Relaxed crystal structures

NaSrP (P-62m), relaxed in HSE06:
{"group": "P-62m", "cell": {"a": 7.665, "c": 4.474}, "sites": [["Sr", "3g", 0.5856, 0, 0.5], ["Na", "3f", 0.2416, 0, 0], ["P", "1b", 0, 0, 0.5], ["P", "2c", "1/3", "2/3", 0]]}

Sr2AuP (Fm-3m), relaxed in r2SCAN:
{"group": "Fm-3m", "cell": {"a": 7.512}, "sites": [["Sr", "8c", 0.25, 0.25, 0.25], ["Au", "4a", 0, 0, 0], ["P", "4b", 0.5, 0.5, 0.5]]}

Na2SrP2 (I4/mmm), relaxed in HSE06:
{"group": "I4/mmm", "cell": {"a": 4.395, "c": 11.975}, "sites": [["Sr", "2a", 0, 0, 0], ["Na", "4d", 0, 0.5, 0.25], ["P", "4e", 0, 0, 0.4053]]}

SrTlP (P63/mmc), relaxed in r2SCAN:
{"group": "P6_3/mmc", "cell": {"a": 5.088, "c": 7.434}, "sites": [["Tl", "2c", "1/3", "2/3", 0.25], ["Sr", "2a", 0, 0, 0], ["P", "2d", "1/3", "2/3", 0.75]]}

LiSrAlP2 (I-4m2), relaxed in r2SCAN:
{"group": "I-4m2", "cell": {"a": 3.92, "c": 12.874}, "sites": [["Sr", "2a", 0, 0, 0], ["Li", "2c", 0, 0.5, 0.25], ["Al", "2d", 0, 0.5, 0.75], ["P", "4e", 0, 0, 0.3611]]}

LiSrInP2 (I-4m2), relaxed in HSE06:
{"group": "I-4m2", "cell": {"a": 4.058, "c": 13.267}, "sites": [["Sr", "2a", 0, 0, 0], ["Li", "2c", 0, 0.5, 0.25], ["In", "2d", 0, 0.5, 0.75], ["P", "4e", 0, 0, 0.3708]]}

NaSrP (P63/mmc), relaxed in PBEsol:
{"group": "P6_3/mmc", "cell": {"a": 4.712, "c": 7.646}, "sites": [["Na", "2c", "1/3", "2/3", 0.25], ["Sr", "2a", 0, 0, 0], ["P", "2d", "1/3", "2/3", 0.75]]}
